Relaxed structures from a DFT study of the reaction Ge2H6(g) → GeH3* + GeH3* (dissociative adsorption) at the two atoms of the upper terrace's last dimer (bare Si and bare Si) on otherwise H-covered Si(001)-2×1 with rebonded SB steps

They can include metastable forms and reference structures, such as a clean host or a free molecule. Learned potentials proposed many of the starting structures, and made any amorphous part.

A slab (Ge2H96Si204), relaxed in r2SCAN+rVV10 with the first 128 atoms held:
302
Lattice="15.3748 0 0 0 30.7495 0 0 0 27.5" pbc="T T F"
H 1.922 0.789 6
H 5.766 0.789 6
H 9.609 0.789 6
H 13.453 0.789 6
H 1.922 3.055 6
H 5.766 3.055 6
H 9.609 3.055 6
H 13.453 3.055 6
H 1.922 4.633 6
H 5.766 4.633 6
H 9.609 4.633 6
H 13.453 4.633 6
H 1.922 6.899 6
H 5.766 6.899 6
H 9.609 6.899 6
H 13.453 6.899 6
H 1.922 8.476 6
H 5.766 8.476 6
H 9.609 8.476 6
H 13.453 8.476 6
H 1.922 10.742 6
H 5.766 10.742 6
H 9.609 10.742 6
H 13.453 10.742 6
H 1.922 12.32 6
H 5.766 12.32 6
H 9.609 12.32 6
H 13.453 12.32 6
H 1.922 14.586 6
H 5.766 14.586 6
H 9.609 14.586 6
H 13.453 14.586 6
H 1.922 16.164 6
H 5.766 16.164 6
H 9.609 16.164 6
H 13.453 16.164 6
H 1.922 18.43 6
H 5.766 18.43 6
H 9.609 18.43 6
H 13.453 18.43 6
H 1.922 20.007 6
H 5.766 20.007 6
H 9.609 20.007 6
H 13.453 20.007 6
H 1.922 22.273 6
H 5.766 22.273 6
H 9.609 22.273 6
H 13.453 22.273 6
H 1.922 23.851 6
H 5.766 23.851 6
H 9.609 23.851 6
H 13.453 23.851 6
H 1.922 26.117 6
H 5.766 26.117 6
H 9.609 26.117 6
H 13.453 26.117 6
H 1.922 27.695 6
H 5.766 27.695 6
H 9.609 27.695 6
H 13.453 27.695 6
H 1.922 29.961 6
H 5.766 29.961 6
H 9.609 29.961 6
H 13.453 29.961 6
Si 1.922 1.922 6.968
Si 5.766 1.922 6.968
Si 9.609 1.922 6.968
Si 13.453 1.922 6.968
Si 1.922 5.766 6.968
Si 5.766 5.766 6.968
Si 9.609 5.766 6.968
Si 13.453 5.766 6.968
Si 1.922 9.609 6.968
Si 5.766 9.609 6.968
Si 9.609 9.609 6.968
Si 13.453 9.609 6.968
Si 1.922 13.453 6.968
Si 5.766 13.453 6.968
Si 9.609 13.453 6.968
Si 13.453 13.453 6.968
Si 1.922 17.297 6.968
Si 5.766 17.297 6.968
Si 9.609 17.297 6.968
Si 13.453 17.297 6.968
Si 1.922 21.14 6.968
Si 5.766 21.14 6.968
Si 9.609 21.14 6.968
Si 13.453 21.14 6.968
Si 1.922 24.984 6.968
Si 5.766 24.984 6.968
Si 9.609 24.984 6.968
Si 13.453 24.984 6.968
Si 1.922 28.828 6.968
Si 5.766 28.828 6.968
Si 9.609 28.828 6.968
Si 13.453 28.828 6.968
Si 0 1.922 8.327
Si 3.844 1.922 8.327
Si 7.687 1.922 8.327
Si 11.531 1.922 8.327
Si 0 5.766 8.327
Si 3.844 5.766 8.327
Si 7.687 5.766 8.327
Si 11.531 5.766 8.327
Si 0 9.609 8.327
Si 3.844 9.609 8.327
Si 7.687 9.609 8.327
Si 11.531 9.609 8.327
Si 0 13.453 8.327
Si 3.844 13.453 8.327
Si 7.687 13.453 8.327
Si 11.531 13.453 8.327
Si 0 17.297 8.327
Si 3.844 17.297 8.327
Si 7.687 17.297 8.327
Si 11.531 17.297 8.327
Si 0 21.14 8.327
Si 3.844 21.14 8.327
Si 7.687 21.14 8.327
Si 11.531 21.14 8.327
Si 0 24.984 8.327
Si 3.844 24.984 8.327
Si 7.687 24.984 8.327
Si 11.531 24.984 8.327
Si 0 28.828 8.327
Si 3.844 28.828 8.327
Si 7.687 28.828 8.327
Si 11.531 28.828 8.327
Si 0 3.843 9.63
Si 3.843 3.843 9.63
Si 7.688 3.843 9.63
Si 11.531 3.843 9.63
Si 3.862 11.526 9.616
Si 7.665 11.524 9.613
Si 11.547 11.525 9.614
Si 15.354 11.526 9.615
Si 3.863 26.911 9.615
Si 7.668 26.911 9.615
Si 11.551 26.911 9.615
Si 15.356 26.911 9.615
Si 3.873 15.381 9.674
Si 7.671 15.38 9.675
Si 11.549 15.381 9.673
Si 15.348 15.381 9.673
Si 3.876 19.219 9.711
Si 7.654 19.22 9.709
Si 11.563 19.221 9.708
Si 15.342 19.219 9.712
Si 3.868 23.057 9.668
Si 7.662 23.058 9.668
Si 11.557 23.058 9.667
Si 15.351 23.057 9.669
Si -0.001 7.716 9.792
Si 3.844 7.716 9.791
Si 7.686 7.716 9.792
Si 11.534 7.715 9.792
Si 3.845 30.719 9.794
Si 7.685 30.719 9.794
Si 11.533 30.719 9.794
Si 15.373 30.719 9.794
Si 1.922 3.843 10.944
Si 5.766 3.841 10.944
Si 9.609 3.839 10.944
Si 13.453 3.841 10.944
Si 1.921 11.496 10.869
Si 9.605 11.482 10.862
Si 9.611 23.068 10.948
Si 1.922 26.94 10.869
Si 9.609 26.947 10.867
Si 5.764 11.573 10.958
Si 13.45 11.572 10.956
Si 1.923 15.381 10.955
Si 9.612 15.377 10.975
Si 1.922 19.219 11.008
Si 9.609 19.233 11.002
Si 1.922 23.057 10.953
Si 5.765 26.859 10.957
Si 13.454 26.86 10.957
Si 5.774 15.428 11.082
Si 13.447 15.43 11.079
Si 5.765 23.013 11.071
Si 13.454 23.013 11.072
Si 9.611 7.745 11.23
Si 1.922 7.755 11.233
Si 5.762 7.768 11.238
Si 13.456 7.77 11.239
Si 5.766 19.223 11.175
Si 13.451 19.224 11.174
Si 1.922 30.679 11.233
Si 5.765 30.66 11.243
Si 9.609 30.681 11.232
Si 13.454 30.66 11.244
Si 1.921 13.392 12.162
Si 9.609 13.379 12.175
Si 1.922 25.044 12.161
Si 9.61 25.052 12.158
Si 5.758 13.463 12.342
Si 13.456 13.464 12.336
Si 1.924 17.27 12.307
Si 9.613 17.282 12.314
Si 1.922 21.169 12.305
Si 9.612 21.183 12.296
Si 5.766 24.97 12.338
Si 13.453 24.971 12.338
Si 1.922 2.009 12.428
Si 5.765 2.002 12.426
Si 9.609 2.008 12.429
Si 13.453 2.002 12.426
Si 1.922 5.676 12.429
Si 5.765 5.68 12.426
Si 9.61 5.671 12.427
Si 13.453 5.68 12.426
Si 1.921 9.845 12.523
Si 9.614 9.829 12.511
Si 1.922 28.589 12.525
Si 9.61 28.595 12.522
Si 5.757 9.863 12.551
Si 13.459 9.866 12.552
Si 5.76 17.279 12.564
Si 13.454 17.28 12.561
Si 5.765 21.171 12.556
Si 13.452 21.172 12.556
Si 5.764 28.561 12.557
Si 13.454 28.561 12.557
Si -0.001 2.637 13.642
Si 3.845 2.637 13.642
Si 7.686 2.636 13.642
Si 11.533 2.636 13.642
Si -0.001 5.047 13.642
Si 3.845 5.047 13.642
Si 7.686 5.047 13.641
Si 11.533 5.046 13.641
Si 0.062 13.128 13.567
Si 3.776 13.127 13.574
Si 7.734 13.069 13.564
Si 11.481 13.091 13.564
Si 0.062 25.305 13.567
Si 3.782 25.305 13.567
Si 7.75 25.317 13.564
Si 11.469 25.316 13.565
Si 0.023 10.629 13.735
Si 3.818 10.627 13.736
Si 7.707 10.581 13.728
Si 11.515 10.601 13.731
Si 0.024 27.804 13.736
Si 3.82 27.804 13.736
Si 7.712 27.811 13.733
Si 11.507 27.81 13.733
Si 0.115 17.184 13.805
Si 3.725 17.182 13.815
Si 7.797 17.246 13.817
Si 11.421 17.223 13.822
Si 0.115 21.259 13.804
Si 3.728 21.258 13.806
Si 7.807 21.289 13.794
Si 11.414 21.283 13.801
Si 8.534 15.083 14.596
Si 10.789 15.079 14.752
Si 0.701 15.066 14.896
Si 3.119 15.064 14.901
Si 0.711 23.372 14.901
Si 3.132 23.372 14.901
Si 8.4 23.393 14.899
Si 10.819 23.391 14.9
H 0 2.11 15.039
H 3.844 2.11 15.039
H 7.686 2.109 15.039
H 11.533 2.109 15.039
H -0.001 5.574 15.039
H 3.845 5.574 15.039
H 7.687 5.574 15.038
H 11.531 5.574 15.039
Si 0.712 19.222 14.983
Si 3.127 19.222 14.987
Si 8.407 19.28 14.99
Si 10.819 19.266 14.997
H 0.038 10.137 15.144
H 3.804 10.134 15.145
H 7.727 10.099 15.14
H 11.492 10.11 15.14
H 0.039 28.296 15.145
H 3.805 28.296 15.145
H 7.727 28.302 15.142
H 11.491 28.302 15.143
H 0.22 15.066 16.31
H 3.58 15.06 16.322
H 5.808 17.208 16.304
H 0.227 23.371 16.314
H 3.616 23.372 16.315
H 7.909 23.383 16.309
H 11.308 23.384 16.312
H 0.217 19.221 16.392
H 3.618 19.224 16.398
H 7.891 19.295 16.391
H 11.313 19.268 16.406
H 6.319 14.874 16.926
H 9.414 17.124 17.37
Ge 6.23 16.302 17.461
Ge 8.32 16.996 18.423
H 5.135 16.348 18.525
H 8.146 18.342 19.118
H 8.758 15.965 19.458

A slab (Ge2H96Si204), relaxed in r2SCAN+rVV10 with the first 128 atoms held:
302
Lattice="15.3748 0 0 0 30.7495 0 0 0 27.5" pbc="T T F"
H 1.922 0.789 6
H 5.766 0.789 6
H 9.609 0.789 6
H 13.453 0.789 6
H 1.922 3.055 6
H 5.766 3.055 6
H 9.609 3.055 6
H 13.453 3.055 6
H 1.922 4.633 6
H 5.766 4.633 6
H 9.609 4.633 6
H 13.453 4.633 6
H 1.922 6.899 6
H 5.766 6.899 6
H 9.609 6.899 6
H 13.453 6.899 6
H 1.922 8.476 6
H 5.766 8.476 6
H 9.609 8.476 6
H 13.453 8.476 6
H 1.922 10.742 6
H 5.766 10.742 6
H 9.609 10.742 6
H 13.453 10.742 6
H 1.922 12.32 6
H 5.766 12.32 6
H 9.609 12.32 6
H 13.453 12.32 6
H 1.922 14.586 6
H 5.766 14.586 6
H 9.609 14.586 6
H 13.453 14.586 6
H 1.922 16.164 6
H 5.766 16.164 6
H 9.609 16.164 6
H 13.453 16.164 6
H 1.922 18.43 6
H 5.766 18.43 6
H 9.609 18.43 6
H 13.453 18.43 6
H 1.922 20.007 6
H 5.766 20.007 6
H 9.609 20.007 6
H 13.453 20.007 6
H 1.922 22.273 6
H 5.766 22.273 6
H 9.609 22.273 6
H 13.453 22.273 6
H 1.922 23.851 6
H 5.766 23.851 6
H 9.609 23.851 6
H 13.453 23.851 6
H 1.922 26.117 6
H 5.766 26.117 6
H 9.609 26.117 6
H 13.453 26.117 6
H 1.922 27.695 6
H 5.766 27.695 6
H 9.609 27.695 6
H 13.453 27.695 6
H 1.922 29.961 6
H 5.766 29.961 6
H 9.609 29.961 6
H 13.453 29.961 6
Si 1.922 1.922 6.968
Si 5.766 1.922 6.968
Si 9.609 1.922 6.968
Si 13.453 1.922 6.968
Si 1.922 5.766 6.968
Si 5.766 5.766 6.968
Si 9.609 5.766 6.968
Si 13.453 5.766 6.968
Si 1.922 9.609 6.968
Si 5.766 9.609 6.968
Si 9.609 9.609 6.968
Si 13.453 9.609 6.968
Si 1.922 13.453 6.968
Si 5.766 13.453 6.968
Si 9.609 13.453 6.968
Si 13.453 13.453 6.968
Si 1.922 17.297 6.968
Si 5.766 17.297 6.968
Si 9.609 17.297 6.968
Si 13.453 17.297 6.968
Si 1.922 21.14 6.968
Si 5.766 21.14 6.968
Si 9.609 21.14 6.968
Si 13.453 21.14 6.968
Si 1.922 24.984 6.968
Si 5.766 24.984 6.968
Si 9.609 24.984 6.968
Si 13.453 24.984 6.968
Si 1.922 28.828 6.968
Si 5.766 28.828 6.968
Si 9.609 28.828 6.968
Si 13.453 28.828 6.968
Si 0 1.922 8.327
Si 3.844 1.922 8.327
Si 7.687 1.922 8.327
Si 11.531 1.922 8.327
Si 0 5.766 8.327
Si 3.844 5.766 8.327
Si 7.687 5.766 8.327
Si 11.531 5.766 8.327
Si 0 9.609 8.327
Si 3.844 9.609 8.327
Si 7.687 9.609 8.327
Si 11.531 9.609 8.327
Si 0 13.453 8.327
Si 3.844 13.453 8.327
Si 7.687 13.453 8.327
Si 11.531 13.453 8.327
Si 0 17.297 8.327
Si 3.844 17.297 8.327
Si 7.687 17.297 8.327
Si 11.531 17.297 8.327
Si 0 21.14 8.327
Si 3.844 21.14 8.327
Si 7.687 21.14 8.327
Si 11.531 21.14 8.327
Si 0 24.984 8.327
Si 3.844 24.984 8.327
Si 7.687 24.984 8.327
Si 11.531 24.984 8.327
Si 0 28.828 8.327
Si 3.844 28.828 8.327
Si 7.687 28.828 8.327
Si 11.531 28.828 8.327
Si 0 3.844 9.63
Si 3.844 3.844 9.63
Si 7.688 3.844 9.63
Si 11.531 3.844 9.63
Si 3.859 11.526 9.617
Si 7.659 11.524 9.612
Si 11.54 11.527 9.618
Si 15.346 11.526 9.615
Si 3.864 26.91 9.616
Si 7.669 26.911 9.616
Si 11.551 26.911 9.615
Si 15.356 26.911 9.615
Si 3.872 15.38 9.671
Si 7.671 15.379 9.673
Si 11.56 15.38 9.668
Si 15.349 15.381 9.668
Si 3.876 19.219 9.71
Si 7.654 19.22 9.709
Si 11.565 19.221 9.708
Si 15.34 19.218 9.713
Si 3.87 23.056 9.669
Si 7.664 23.057 9.669
Si 11.557 23.057 9.668
Si 15.351 23.057 9.669
Si 3.844 7.717 9.792
Si 7.688 7.718 9.795
Si 11.535 7.717 9.793
Si 15.371 7.718 9.794
Si 3.846 30.719 9.794
Si 7.686 30.719 9.794
Si 11.533 30.719 9.794
Si 15.373 30.719 9.794
Si 1.922 3.843 10.944
Si 5.766 3.843 10.944
Si 9.61 3.843 10.944
Si 13.453 3.843 10.945
Si 1.915 11.495 10.866
Si 9.592 11.493 10.868
Si 1.923 26.939 10.869
Si 9.61 26.942 10.869
Si 5.761 11.58 10.96
Si 13.444 11.579 10.959
Si 1.922 15.382 10.951
Si 9.619 15.382 10.96
Si 1.922 19.218 11.007
Si 9.61 19.231 10.998
Si 1.923 23.055 10.953
Si 9.611 23.061 10.953
Si 5.766 26.857 10.958
Si 13.454 26.858 10.957
Si 5.773 15.425 11.076
Si 13.455 15.43 11.074
Si 5.767 23.009 11.074
Si 13.454 23.01 11.072
Si 1.921 7.756 11.232
Si 5.764 7.773 11.24
Si 9.615 7.756 11.234
Si 13.453 7.779 11.246
Si 5.765 19.22 11.173
Si 13.45 19.217 11.177
Si 1.922 30.679 11.234
Si 5.766 30.659 11.245
Si 9.61 30.68 11.234
Si 13.453 30.659 11.245
Si 1.912 13.394 12.155
Si 9.625 13.391 12.171
Si 1.923 25.043 12.161
Si 9.611 25.047 12.161
Si 5.763 13.469 12.347
Si 13.438 13.471 12.336
Si 1.921 17.268 12.306
Si 9.639 17.282 12.295
Si 1.923 21.167 12.305
Si 9.614 21.174 12.303
Si 5.768 24.967 12.339
Si 13.454 24.967 12.337
Si 1.922 2.009 12.428
Si 5.766 2.003 12.426
Si 9.61 2.009 12.428
Si 13.453 2.003 12.426
Si 1.922 5.677 12.428
Si 5.766 5.683 12.426
Si 9.611 5.677 12.428
Si 13.453 5.684 12.426
Si 1.917 9.847 12.523
Si 9.631 9.845 12.524
Si 1.923 28.588 12.525
Si 9.611 28.59 12.525
Si 5.762 9.871 12.555
Si 13.447 9.881 12.561
Si 5.764 17.273 12.555
Si 13.438 17.271 12.561
Si 5.769 21.165 12.559
Si 13.452 21.166 12.554
Si 5.766 28.558 12.559
Si 13.454 28.558 12.559
Si -0.001 2.638 13.641
Si 3.845 2.638 13.641
Si 7.686 2.638 13.641
Si 11.533 2.637 13.642
Si 3.845 5.049 13.641
Si 7.687 5.049 13.64
Si 11.534 5.048 13.642
Si 15.373 5.049 13.641
Si 0.05 13.132 13.559
Si 3.769 13.129 13.562
Si 7.748 13.084 13.57
Si 11.465 13.176 13.594
Si 0.063 25.303 13.567
Si 3.783 25.303 13.567
Si 7.752 25.308 13.567
Si 11.47 25.305 13.567
Si 0.019 10.635 13.733
Si 3.815 10.631 13.732
Si 7.72 10.594 13.726
Si 11.518 10.666 13.745
Si 0.024 27.802 13.736
Si 3.821 27.802 13.736
Si 7.712 27.805 13.735
Si 11.508 27.803 13.736
Si 11.411 17.128 13.826
Si 0.107 17.182 13.798
Si 3.728 17.18 13.81
Si 7.816 17.233 13.78
Si 0.115 21.256 13.803
Si 3.73 21.256 13.804
Si 7.81 21.268 13.805
Si 11.419 21.254 13.806
Si 8.67 15.085 14.592
Si 0.69 15.066 14.89
Si 3.105 15.061 14.888
Si 0.712 23.369 14.9
Si 3.133 23.369 14.901
Si 8.404 23.378 14.9
Si 10.824 23.37 14.9
H 0 2.112 15.039
H 3.845 2.112 15.039
H 7.687 2.113 15.039
H 11.532 2.11 15.039
H 0 5.575 15.039
H 3.845 5.576 15.038
H 7.687 5.576 15.038
H 11.532 5.574 15.04
Si 0.711 19.216 14.979
Si 3.126 19.219 14.983
Si 8.429 19.242 14.981
Si 10.843 19.205 14.975
H 0.039 10.147 15.144
H 3.802 10.148 15.146
H 7.726 10.129 15.145
H 11.493 10.14 15.143
Si 10.96 15.065 15.102
H 0.04 28.293 15.146
H 3.805 28.293 15.146
H 7.728 28.297 15.145
H 11.493 28.295 15.145
H 5.474 12.531 15.963
H 3.561 15.042 16.314
H 0.221 15.065 16.308
H 8.083 15.107 16.336
H 0.229 23.369 16.314
H 3.617 23.369 16.314
H 7.918 23.375 16.313
H 11.308 23.373 16.313
H 5.896 16.253 16.417
H 0.22 19.216 16.39
H 3.62 19.216 16.394
H 7.915 19.21 16.385
H 11.316 19.224 16.392
Ge 6.738 15.247 17.187
Ge 5.875 13.013 17.35
H 6.983 12.131 17.905
H 4.671 12.992 18.28
H 7.23 15.85 18.499

A slab (Ge2H96Si204), relaxed in r2SCAN+rVV10 with the first 128 atoms held:
302
Lattice="15.3748 0 0 0 30.7495 0 0 0 27.5" pbc="T T F"
H 1.922 0.789 6
H 5.766 0.789 6
H 9.609 0.789 6
H 13.453 0.789 6
H 1.922 3.055 6
H 5.766 3.055 6
H 9.609 3.055 6
H 13.453 3.055 6
H 1.922 4.633 6
H 5.766 4.633 6
H 9.609 4.633 6
H 13.453 4.633 6
H 1.922 6.899 6
H 5.766 6.899 6
H 9.609 6.899 6
H 13.453 6.899 6
H 1.922 8.476 6
H 5.766 8.476 6
H 9.609 8.476 6
H 13.453 8.476 6
H 1.922 10.742 6
H 5.766 10.742 6
H 9.609 10.742 6
H 13.453 10.742 6
H 1.922 12.32 6
H 5.766 12.32 6
H 9.609 12.32 6
H 13.453 12.32 6
H 1.922 14.586 6
H 5.766 14.586 6
H 9.609 14.586 6
H 13.453 14.586 6
H 1.922 16.164 6
H 5.766 16.164 6
H 9.609 16.164 6
H 13.453 16.164 6
H 1.922 18.43 6
H 5.766 18.43 6
H 9.609 18.43 6
H 13.453 18.43 6
H 1.922 20.007 6
H 5.766 20.007 6
H 9.609 20.007 6
H 13.453 20.007 6
H 1.922 22.273 6
H 5.766 22.273 6
H 9.609 22.273 6
H 13.453 22.273 6
H 1.922 23.851 6
H 5.766 23.851 6
H 9.609 23.851 6
H 13.453 23.851 6
H 1.922 26.117 6
H 5.766 26.117 6
H 9.609 26.117 6
H 13.453 26.117 6
H 1.922 27.695 6
H 5.766 27.695 6
H 9.609 27.695 6
H 13.453 27.695 6
H 1.922 29.961 6
H 5.766 29.961 6
H 9.609 29.961 6
H 13.453 29.961 6
Si 1.922 1.922 6.968
Si 5.766 1.922 6.968
Si 9.609 1.922 6.968
Si 13.453 1.922 6.968
Si 1.922 5.766 6.968
Si 5.766 5.766 6.968
Si 9.609 5.766 6.968
Si 13.453 5.766 6.968
Si 1.922 9.609 6.968
Si 5.766 9.609 6.968
Si 9.609 9.609 6.968
Si 13.453 9.609 6.968
Si 1.922 13.453 6.968
Si 5.766 13.453 6.968
Si 9.609 13.453 6.968
Si 13.453 13.453 6.968
Si 1.922 17.297 6.968
Si 5.766 17.297 6.968
Si 9.609 17.297 6.968
Si 13.453 17.297 6.968
Si 1.922 21.14 6.968
Si 5.766 21.14 6.968
Si 9.609 21.14 6.968
Si 13.453 21.14 6.968
Si 1.922 24.984 6.968
Si 5.766 24.984 6.968
Si 9.609 24.984 6.968
Si 13.453 24.984 6.968
Si 1.922 28.828 6.968
Si 5.766 28.828 6.968
Si 9.609 28.828 6.968
Si 13.453 28.828 6.968
Si 0 1.922 8.327
Si 3.844 1.922 8.327
Si 7.687 1.922 8.327
Si 11.531 1.922 8.327
Si 0 5.766 8.327
Si 3.844 5.766 8.327
Si 7.687 5.766 8.327
Si 11.531 5.766 8.327
Si 0 9.609 8.327
Si 3.844 9.609 8.327
Si 7.687 9.609 8.327
Si 11.531 9.609 8.327
Si 0 13.453 8.327
Si 3.844 13.453 8.327
Si 7.687 13.453 8.327
Si 11.531 13.453 8.327
Si 0 17.297 8.327
Si 3.844 17.297 8.327
Si 7.687 17.297 8.327
Si 11.531 17.297 8.327
Si 0 21.14 8.327
Si 3.844 21.14 8.327
Si 7.687 21.14 8.327
Si 11.531 21.14 8.327
Si 0 24.984 8.327
Si 3.844 24.984 8.327
Si 7.687 24.984 8.327
Si 11.531 24.984 8.327
Si 0 28.828 8.327
Si 3.844 28.828 8.327
Si 7.687 28.828 8.327
Si 11.531 28.828 8.327
Si 0 3.844 9.63
Si 3.844 3.844 9.63
Si 7.688 3.844 9.63
Si 11.531 3.844 9.63
Si 3.856 11.526 9.615
Si 7.66 11.524 9.611
Si 11.544 11.527 9.618
Si 15.347 11.527 9.618
Si 3.864 26.911 9.616
Si 7.668 26.911 9.616
Si 11.551 26.911 9.615
Si 15.356 26.911 9.615
Si 3.871 15.38 9.671
Si 7.672 15.379 9.673
Si 11.56 15.381 9.67
Si 15.349 15.381 9.67
Si 3.874 19.219 9.71
Si 7.654 19.22 9.708
Si 11.565 19.22 9.709
Si 15.338 19.217 9.714
Si 3.869 23.057 9.669
Si 7.663 23.057 9.668
Si 11.558 23.057 9.668
Si 15.351 23.057 9.668
Si 3.843 7.716 9.792
Si 7.689 7.718 9.794
Si 11.536 7.716 9.792
Si 15.371 7.718 9.795
Si 3.846 30.719 9.794
Si 7.686 30.719 9.794
Si 11.533 30.719 9.794
Si 15.373 30.719 9.794
Si 1.922 3.843 10.944
Si 5.766 3.842 10.944
Si 9.61 3.843 10.944
Si 13.453 3.844 10.945
Si 1.915 11.497 10.869
Si 9.595 11.492 10.865
Si 9.61 23.062 10.95
Si 1.923 26.94 10.869
Si 9.61 26.943 10.868
Si 5.759 11.575 10.954
Si 13.445 11.582 10.965
Si 1.923 15.381 10.954
Si 9.619 15.383 10.962
Si 1.921 19.217 11.007
Si 9.61 19.228 11
Si 1.923 23.056 10.953
Si 5.766 26.858 10.958
Si 13.454 26.858 10.957
Si 5.772 15.427 11.073
Si 13.455 15.429 11.079
Si 5.767 23.01 11.073
Si 13.455 23.01 11.071
Si 1.921 7.757 11.233
Si 5.764 7.771 11.237
Si 9.616 7.755 11.232
Si 13.453 7.78 11.247
Si 5.765 19.222 11.17
Si 13.449 19.212 11.182
Si 1.922 30.679 11.234
Si 5.766 30.659 11.244
Si 9.61 30.68 11.234
Si 13.453 30.659 11.245
Si 1.916 13.393 12.162
Si 9.631 13.39 12.168
Si 1.923 25.043 12.161
Si 9.611 25.047 12.16
Si 5.756 13.466 12.335
Si 13.439 13.473 12.348
Si 1.921 17.268 12.306
Si 9.638 17.281 12.302
Si 1.923 21.167 12.304
Si 9.613 21.175 12.298
Si 5.767 24.968 12.339
Si 13.454 24.967 12.337
Si 1.922 2.009 12.428
Si 5.766 2.003 12.426
Si 9.61 2.01 12.428
Si 13.453 2.003 12.426
Si 1.922 5.677 12.428
Si 5.766 5.682 12.425
Si 9.611 5.676 12.427
Si 13.453 5.685 12.426
Si 1.919 9.848 12.525
Si 9.633 9.843 12.519
Si 5.76 9.867 12.549
Si 1.922 28.588 12.525
Si 9.611 28.591 12.524
Si 13.448 9.881 12.565
Si 5.763 17.276 12.552
Si 13.437 17.266 12.571
Si 5.768 21.166 12.556
Si 13.454 21.166 12.552
Si 5.766 28.559 12.559
Si 13.454 28.558 12.559
Si 7.741 13.068 13.541
Si -0.001 2.638 13.641
Si 3.845 2.638 13.641
Si 7.686 2.638 13.641
Si 11.533 2.637 13.642
Si 3.845 5.048 13.641
Si 7.687 5.05 13.64
Si 11.534 5.048 13.642
Si 15.373 5.049 13.641
Si 0.055 13.135 13.567
Si 3.776 13.128 13.569
Si 11.462 13.176 13.605
Si 0.063 25.303 13.567
Si 3.783 25.304 13.567
Si 7.752 25.309 13.567
Si 11.471 25.306 13.566
Si 0.022 10.635 13.737
Si 3.82 10.628 13.734
Si 7.718 10.584 13.717
Si 11.516 10.664 13.747
Si 0.024 27.802 13.736
Si 3.821 27.803 13.736
Si 7.712 27.806 13.735
Si 11.508 27.804 13.735
Si 11.406 17.122 13.838
Si 0.111 17.179 13.804
Si 3.729 17.18 13.807
Si 7.81 17.229 13.782
Si 0.116 21.256 13.803
Si 3.73 21.257 13.804
Si 7.809 21.271 13.799
Si 11.419 21.258 13.798
Si 8.635 15.062 14.578
Si 0.707 15.066 14.902
Si 3.128 15.065 14.9
Si 0.712 23.369 14.9
Si 3.133 23.37 14.9
Si 8.404 23.379 14.899
Si 10.824 23.371 14.898
H 0 2.112 15.039
H 3.845 2.112 15.039
H 7.687 2.113 15.039
H 11.532 2.11 15.039
H 0 5.575 15.039
H 3.845 5.575 15.039
H 7.687 5.576 15.037
H 11.532 5.574 15.039
Si 0.713 19.217 14.98
Si 3.129 19.219 14.981
Si 8.429 19.247 14.976
Si 10.845 19.212 14.968
H 0.042 10.144 15.146
H 3.807 10.137 15.144
H 7.727 10.124 15.136
H 11.486 10.137 15.144
Si 10.921 15.059 15.116
H 0.04 28.293 15.146
H 3.805 28.294 15.146
H 7.728 28.297 15.145
H 11.493 28.295 15.145
H 7.755 14.895 16.176
H 0.231 15.067 16.318
H 3.617 15.063 16.314
H 0.229 23.369 16.314
H 3.617 23.369 16.314
H 7.917 23.373 16.311
H 11.309 23.371 16.311
H 0.224 19.219 16.392
H 3.624 19.219 16.392
H 7.911 19.235 16.38
H 11.327 19.254 16.383
H 6.181 16.7 16.756
Ge 7.182 15.75 17.402
H 9.884 17.542 17.495
H 6.453 14.685 18.218
Ge 9.068 16.75 18.497
H 9.897 15.637 19.114
H 8.527 17.669 19.586
